Relaxed surfaces of Y2Al3Si4 (Cmce)

Miller indices refer to the conventional cell with roughly a = 5.7 Å, b = 14.6 Å, c = 7.6 Å. A slab's termination, or an adsorbate's site, needn't be the most stable one. Unless it was free, the lattice is the bulk crystal's, which may come from another functional.

A (101) slab (30 Al, 40 Si and 20 Y atoms), relaxed in r2SCAN:
90
Lattice="9.6499 0 0 0 14.6364 0 0 0 25.3354" pbc="T T F"
Si 1.475 4.514 7.792
Si 6.3 10.122 7.792
Si 8.93 0.594 7.893
Al 4.128 4.088 7.906
Al 8.953 10.549 7.906
Si 4.105 14.042 7.893
Y 6.065 1.741 7.95
Al 1.622 7.166 7.982
Al 6.447 7.471 7.982
Y 1.24 12.896 7.95
Al 9.046 3.129 8.104
Al 4.221 11.507 8.104
Si 6.934 4.522 8.201
Si 4.084 6.54 8.165
Si 8.909 8.097 8.165
Si 2.109 10.114 8.201
Y 2.224 1.719 8.539
Y 7.049 12.917 8.539
Y 9.148 5.672 10.01
Y 4.323 8.965 10.01
Si 4.484 2.738 10.188
Si 9.309 11.898 10.188
Al 4.781 0.031 10.302
Al 2.394 4.193 10.267
Si 2.466 6.647 10.331
Si 7.291 7.989 10.331
Al 7.219 10.443 10.267
Al 9.606 14.606 10.302
Si 7.222 0.714 10.411
Al 7.3 3.2 10.355
Al 2.475 11.436 10.355
Si 2.397 13.922 10.411
Si 0.305 2.714 10.597
Si 5.13 11.923 10.597
Y 5.351 5.614 10.766
Y 0.526 9.022 10.766
Y 2.554 1.674 12.281
Y 7.379 12.962 12.281
Si 7.619 4.583 12.438
Si 2.794 10.054 12.438
Si 5.494 0.697 12.668
Al 5.494 3.158 12.668
Al 0.669 4.159 12.668
Si 0.669 6.628 12.668
Al 3.082 7.318 12.668
Al 7.907 7.318 12.668
Si 5.494 8.008 12.668
Al 5.494 10.478 12.668
Al 0.669 11.478 12.668
Si 0.669 13.939 12.668
Si 3.369 4.583 12.897
Si 8.194 10.054 12.897
Y 8.435 1.674 13.054
Y 3.61 12.962 13.054
Y 5.638 5.614 14.569
Y 0.813 9.022 14.569
Si 1.034 2.714 14.738
Si 5.859 11.923 14.738
Si 3.767 0.714 14.924
Si 8.592 13.922 14.924
Al 6.208 0.031 15.033
Al 3.689 3.2 14.981
Si 8.523 6.647 15.004
Si 3.698 7.989 15.004
Al 8.514 11.436 14.981
Al 1.383 14.606 15.033
Si 6.505 2.738 15.148
Al 8.595 4.193 15.068
Al 3.77 10.443 15.068
Si 1.68 11.898 15.148
Y 1.841 5.672 15.325
Y 6.666 8.965 15.325
Y 8.765 1.719 16.796
Y 3.94 12.917 16.796
Si 4.055 4.522 17.135
Si 8.88 10.114 17.135
Al 1.943 3.129 17.232
Si 6.905 6.54 17.17
Si 2.08 8.097 17.17
Al 6.767 11.507 17.232
Si 2.059 0.594 17.442
Y 4.923 1.741 17.385
Al 6.86 4.088 17.43
Al 9.367 7.166 17.353
Al 4.542 7.471 17.353
Al 2.035 10.549 17.43
Y 0.098 12.896 17.385
Si 6.884 14.042 17.442
Si 9.514 4.514 17.543
Si 4.689 10.122 17.543

A (001) slab (24 Al, 32 Si and 16 Y atoms), relaxed in r2SCAN:
72
Lattice="5.8 0 0 0 14.6364 0 0 0 30.7247" pbc="T T F"
Al 0 14.196 7.617
Si 0 11.797 8.075
Si 2.9 4.756 8.197
Y 0 5.699 8.55
Y 2.9 13.043 8.511
Si 1.715 7.955 9.368
Si 4.085 7.955 9.368
Si 1.252 0.696 9.486
Si 4.548 0.696 9.486
Al 1.504 3.166 9.526
Al 4.296 3.166 9.526
Al 1.408 10.398 9.587
Al 4.392 10.398 9.587
Y 0 12.975 10.932
Y 2.9 5.672 11.015
Si 0 4.528 11.149
Si 2.9 11.842 11.104
Al 0 7.425 11.247
Al 2.9 0.026 11.317
Si 2.9 2.698 11.904
Si 0 10.026 11.927
Y 0 1.64 12.232
Y 2.9 8.971 12.194
Si 1.27 6.657 13.399
Si 4.53 6.657 13.399
Al 1.45 11.472 13.448
Al 4.35 11.472 13.448
Si 1.581 13.96 13.414
Si 4.219 13.96 13.414
Al 1.45 4.156 13.454
Al 4.35 4.156 13.454
Y 2.9 1.68 14.746
Y 0 9.046 14.774
Si 0 2.719 15.004
Si 2.9 10.03 14.996
Al 2.9 7.325 15.34
Al 0 14.629 15.385
Si 2.9 4.6 15.721
Si 0 11.925 15.729
Y 0 5.639 15.979
Y 2.9 12.909 15.95
Si 1.63 0.661 17.326
Si 4.17 0.661 17.326
Al 1.45 3.162 17.27
Al 4.35 3.162 17.27
Si 1.319 7.995 17.31
Si 4.481 7.995 17.31
Al 1.45 10.483 17.277
Al 4.35 10.483 17.277
Y 2.9 5.678 18.493
Y 0 12.983 18.53
Si 0 4.62 18.82
Si 2.9 11.929 18.798
Al 0 7.292 19.407
Al 2.9 14.529 19.477
Si 2.9 2.79 19.575
Si 0 10.112 19.621
Y 0 1.646 19.71
Y 2.9 8.98 19.793
Al 1.492 11.556 21.138
Al 4.308 11.556 21.138
Al 1.396 4.152 21.199
Al 4.404 4.152 21.199
Si 1.648 6.622 21.239
Si 4.152 6.622 21.239
Si 1.185 14 21.357
Si 4.615 14 21.357
Y 2.9 1.619 22.175
Y 0 8.912 22.214
Si 0 2.562 22.527
Si 2.9 10.158 22.649
Al 2.9 7.759 23.108

A (110) slab (24 Al, 32 Si and 16 Y atoms), relaxed in r2SCAN:
72
Lattice="7.8719 0 0 0 15.4247 0 0 0 26.0842" pbc="T T F"
Al 0.344 15.243 7.794
Al 4.391 13.093 7.876
Al 4.47 5.443 8.437
Y 1.382 12.052 8.532
Si 2.68 14.743 8.476
Si 4.065 2.981 8.564
Si 6.705 13.488 8.552
Y 1.505 4.431 8.681
Si 2.671 7.042 8.653
Si 6.81 5.867 8.992
Si 0.044 9.545 9.184
Si 4.151 11.01 9.18
Si 0.046 1.785 9.336
Y 5.227 0.428 9.643
Al 6.221 3.539 9.675
Al 2.434 1.581 9.811
Y 5.302 8.326 9.794
Al 2.397 9.329 9.788
Al 6.559 11.47 10.162
Al 3.345 13.352 10.546
Al 3.327 5.931 10.866
Y 0.482 7.137 11.141
Y 0.41 14.674 11.085
Si 5.787 5.582 11.264
Si 1.414 11.932 11.399
Si 1.472 4.325 11.487
Si 5.578 13.474 11.617
Si 6.912 1.981 11.712
Si 3.179 0.368 11.911
Si 3.231 8.192 11.994
Si 6.856 9.633 12.037
Y 4.197 3.202 12.29
Y 4.16 10.964 12.371
Al 1.346 2.006 12.614
Al 1.342 9.722 12.781
Al 5.7 7.569 13.024
Al 5.77 0.143 13.06
Al 2.256 13.415 13.304
Al 2.253 5.706 13.47
Y 7.311 12.173 13.713
Y 7.274 4.51 13.794
Si 4.614 13.504 14.047
Si 0.368 14.945 14.09
Si 0.419 7.345 14.173
Si 4.558 5.732 14.373
Si 5.893 9.663 14.467
Si 2.127 3.387 14.598
Si 2.184 11.205 14.685
Si 5.684 2.13 14.82
Y 3.117 0.576 14.943
Y 3.189 8.463 14.999
Al 0.271 1.781 15.218
Al 0.253 9.785 15.538
Al 4.912 11.667 15.922
Al 1.165 6.132 16.273
Al 1.201 13.809 16.296
Y 6.168 14.812 16.291
Al 5.25 4.173 16.41
Y 6.243 7.284 16.441
Si 3.552 5.928 16.748
Si 7.319 12.127 16.904
Si 3.554 13.592 16.9
Si 4.661 1.845 17.092
Si 0.927 0.67 17.432
Y 2.093 3.282 17.404
Si 7.405 4.731 17.52
Si 4.766 9.649 17.533
Al 7.001 2.269 17.647
Si 0.919 8.394 17.608
Y 2.216 11.085 17.552
Al 7.079 10.045 18.208
Al 3.254 7.894 18.291

A (111) slab (18 Al, 24 Si and 12 Y atoms), relaxed in r2SCAN with the first 20 atoms held:
54
Lattice="7.8719 0 0 -2.1367 9.4104 0 0 0 28.4661" pbc="T T F"
Si 5.337 6.066 11.978
Al 5.461 3.3 12.069
Si 6.405 0.719 12.426
Si -0.105 3.823 12.818
Al 1.068 1.616 13.025
Al 0 6.321 13.025
Si 0.105 8.818 13.233
Si 3.604 2.512 13.625
Al 2.411 9.342 13.982
Si 2.535 6.576 14.073
Al 4.393 4.844 14.279
Y 5.257 8.036 14.369
Si -1.173 5.368 15.028
Y 6.326 2.288 15.097
Si 1.173 0.953 15.442
Y 1.546 4.033 15.373
Y 0.478 7.695 16.102
Al 3.479 1.476 16.191
Si 3.2 9.156 16.397
Al 3.325 6.389 16.488
Al 5.524 8.959 7.811
Si -1.298 6.817 7.963
Si 1.767 0.916 8.439
Al 0.841 8.02 8.608
Al 2.48 3.317 8.779
Si 2.231 5.86 8.931
Si 3.482 8.829 9.14
Al 4.601 6.296 9.414
Si 4.83 3.449 9.62
Al 6.492 1.604 9.902
Y -0.544 4.922 9.998
Si 0.965 2.24 10.521
Y -1.54 8.556 10.803
Y 3.655 0.905 10.966
Si 1.206 7.198 10.979
Y 2.621 4.606 11.742
Al 3.499 7.798 11.68
Si 4.293 3.842 16.822
Si 5.711 6.717 17.032
Si 0.195 2.337 17.467
Al -1.005 4.55 17.605
Al 5.739 9.217 17.555
Si 1.483 5.72 18.038
Al 2.373 3.136 18.344
Si 2.586 0.252 18.531
Al 2.394 8.082 18.674
Y 5.217 1.814 18.777
Y 4.184 5.434 19.417
Y -0.62 7.131 19.478
Si 4.592 8.573 19.802
Si 6.757 4.134 20.152
Y 0.586 1.544 20.258
Al 1.278 4.755 20.436
Si 3.006 3.058 20.746

A (011) slab (24 Al, 32 Si and 16 Y atoms), relaxed in r2SCAN:
72
Lattice="5.8 0 0 0 16.5441 0 0 0 28.7699" pbc="T T F"
Si 0 2.291 7.659
Si 1.743 15.02 7.913
Si 4.057 15.02 7.913
Y 2.9 1.23 8.071
Si 0 10.847 8.447
Al 0 0.042 8.797
Al 0 8.254 8.872
Al 1.405 12.861 9.011
Al 4.395 12.861 9.011
Y 2.9 10.111 9.22
Al 1.463 3.706 9.325
Al 4.337 3.706 9.325
Y 2.9 6.51 9.654
Si 0 5.652 10.023
Si 1.298 1.539 10.612
Si 4.502 1.539 10.612
Si 0 14.38 10.849
Y 2.9 15.488 10.782
Si 2.9 12.358 11.045
Si 1.242 8.515 11.144
Si 4.558 8.515 11.144
Y 0 11.312 11.425
Si 2.9 4.467 11.774
Y 0 3.651 12.371
Al 2.9 9.999 12.436
Al 1.436 6.408 12.48
Al 4.364 6.408 12.48
Al 2.9 1.865 12.665
Y 0 0.051 12.887
Al 1.427 13.753 12.922
Al 4.373 13.753 12.922
Si 2.9 15.729 13.684
Y 0 8.927 14.05
Si 1.618 11.518 14.053
Si 4.182 11.518 14.053
Si 2.9 7.908 14.203
Si 0 5.757 14.567
Si 1.282 2.147 14.717
Si 4.518 2.147 14.717
Y 2.9 4.738 14.72
Si 0 14.48 15.086
Al 1.473 16.456 15.848
Al 4.327 16.456 15.848
Y 2.9 13.614 15.883
Al 0 11.8 16.105
Al 0 3.666 16.334
Al 1.464 7.257 16.29
Al 4.336 7.257 16.29
Y 2.9 10.014 16.399
Si 0 9.198 16.996
Y 2.9 2.353 17.345
Si 1.658 5.15 17.626
Si 4.142 5.15 17.626
Si 0 1.307 17.725
Si 2.9 15.829 17.921
Y 0 14.721 17.988
Si 1.602 12.126 18.157
Si 4.198 12.126 18.157
Si 2.9 8.013 18.747
Y 0 7.155 19.116
Al 1.437 9.959 19.445
Al 4.363 9.959 19.445
Y 0 3.554 19.55
Al 1.495 0.804 19.759
Al 4.305 0.804 19.759
Al 2.9 5.411 19.898
Al 2.9 13.623 19.973
Si 2.9 2.818 20.323
Y 0 12.435 20.699
Si 1.157 15.189 20.857
Si 4.643 15.189 20.857
Si 2.9 11.374 21.111

A (041) slab (48 Al, 64 Si and 32 Y atoms), relaxed in r2SCAN:
144
Lattice="11.6 0 0 -2.9 17.0728 0 0 0 28.5236" pbc="T T F"
Al 5.801 13.211 7.726
Al 1.426 7.422 7.942
Al 7.231 7.446 7.957
Al 10.171 7.408 7.951
Al 4.373 7.461 7.952
Y 5.804 10.152 7.966
Y -0.003 10.05 8.092
Si 8.684 5.439 8.213
Si 2.917 5.457 8.164
Si 2.895 9.549 8.374
Si 8.704 9.537 8.368
Si -1.207 14.973 9.014
Si 1.213 14.98 9.006
Y 2.936 12.515 9.059
Y 8.665 12.511 9.065
Si 4.583 15.017 9.117
Si 7.021 15.013 9.121
Si 6.94 2.105 9.437
Si 10.455 2.097 9.413
Si 1.191 2.106 9.466
Si 4.616 2.112 9.489
Y -0.003 4.874 9.593
Y 5.803 4.902 9.623
Al -2.851 16.916 9.585
Al 2.855 16.919 9.586
Si -0.002 12.285 9.907
Al 2.9 3.828 10.081
Al 8.701 3.759 10.114
Si 0.001 7.886 10.061
Si 5.8 7.906 10.065
Si 5.802 12.191 10.118
Al 4.304 10.156 10.636
Al 7.296 10.154 10.638
Al -1.471 10.206 10.675
Al 1.47 10.209 10.673
Y 2.887 7.263 10.788
Y 8.714 7.266 10.797
Y 8.7 0.071 10.908
Y 2.904 0.002 10.965
Al -1.448 14.092 11.362
Al 1.446 14.099 11.36
Al 4.335 14.105 11.438
Al 7.266 14.101 11.44
Si 2.875 12.055 12.032
Si 8.722 12.05 12.039
Si 2.913 16.259 12.092
Si 8.692 16.259 12.092
Y 0.004 2.153 12.227
Si 1.638 4.831 12.172
Si 4.137 4.835 12.173
Si 7.465 4.83 12.175
Si 9.962 4.828 12.172
Y 5.8 2.157 12.252
Al 0 6.794 12.479
Al 5.802 6.789 12.479
Si -1.323 8.982 12.819
Si 1.323 8.983 12.817
Si 4.471 8.988 12.805
Si 7.131 8.987 12.808
Y 0 11.799 13.029
Y 5.799 11.783 13.033
Si 2.9 1.942 13.243
Si 8.704 1.946 13.229
Si -0.003 14.833 13.327
Si 5.8 14.804 13.417
Al 1.417 17.05 14.016
Al 4.397 17.039 14.014
Al 7.211 17.043 14.016
Al -1.421 17.054 14.018
Y 2.897 14.109 14.247
Y 2.898 6.796 14.274
Y 8.703 6.795 14.276
Al 2.893 10.452 14.259
Al 8.707 10.452 14.264
Y 8.702 14.108 14.25
Al 1.421 3.85 14.506
Al 4.389 3.861 14.507
Al 7.203 3.865 14.51
Al 10.183 3.854 14.507
Si 5.8 6.1 15.107
Si 0.003 6.071 15.196
Si 0 1.889 15.281
Si 5.796 1.884 15.295
Y 0 9.105 15.495
Y 5.801 9.12 15.491
Si -1.323 11.921 15.707
Si 1.323 11.922 15.705
Si 4.469 11.916 15.716
Si 7.129 11.916 15.719
Al 0 14.11 16.045
Al 5.798 14.114 16.045
Y 2.896 1.677 16.297
Y 8.7 1.674 16.272
Si 4.135 16.073 16.349
Si 2.909 4.645 16.432
Si 8.688 4.645 16.431
Si -1.638 16.072 16.352
Si 1.638 16.076 16.351
Si 7.463 16.069 16.351
Si 8.725 8.849 16.492
Si 2.878 8.853 16.484
Al 4.334 6.803 17.083
Al 7.265 6.799 17.086
Al 1.448 6.812 17.161
Al 10.154 6.804 17.164
Y -0.004 3.829 17.559
Y 5.8 3.759 17.615
Y 2.886 13.638 17.727
Y 8.713 13.641 17.736
Al 1.471 10.698 17.849
Al -1.47 10.695 17.851
Al 4.304 10.75 17.886
Al 7.296 10.748 17.888
Al 0 0.003 18.443
Al 5.799 0.072 18.41
Si 5.798 8.713 18.406
Si -0.001 13.018 18.463
Si 5.8 12.997 18.458
Si 0.002 8.619 18.616
Al 2.851 3.987 18.938
Al 8.745 3.984 18.938
Y 0.003 16.03 18.93
Y 5.797 16.001 18.9
Si 9.884 1.719 19.035
Si 1.709 1.725 19.058
Si 4.046 1.734 19.11
Si 7.56 1.726 19.086
Si 4.579 5.89 19.403
Si 7.017 5.886 19.407
Si 1.207 5.93 19.51
Si 10.387 5.924 19.518
Y 2.935 8.392 19.459
Y 8.664 8.389 19.464
Si 2.896 11.367 20.155
Si 8.705 11.355 20.15
Si 2.917 15.465 20.31
Y 0.003 10.853 20.432
Si 8.683 15.447 20.359
Y 5.796 10.751 20.557
Al 7.227 13.442 20.572
Al -1.426 13.482 20.581
Al 1.429 13.496 20.572
Al 4.369 13.457 20.566
Al 5.799 7.693 20.798
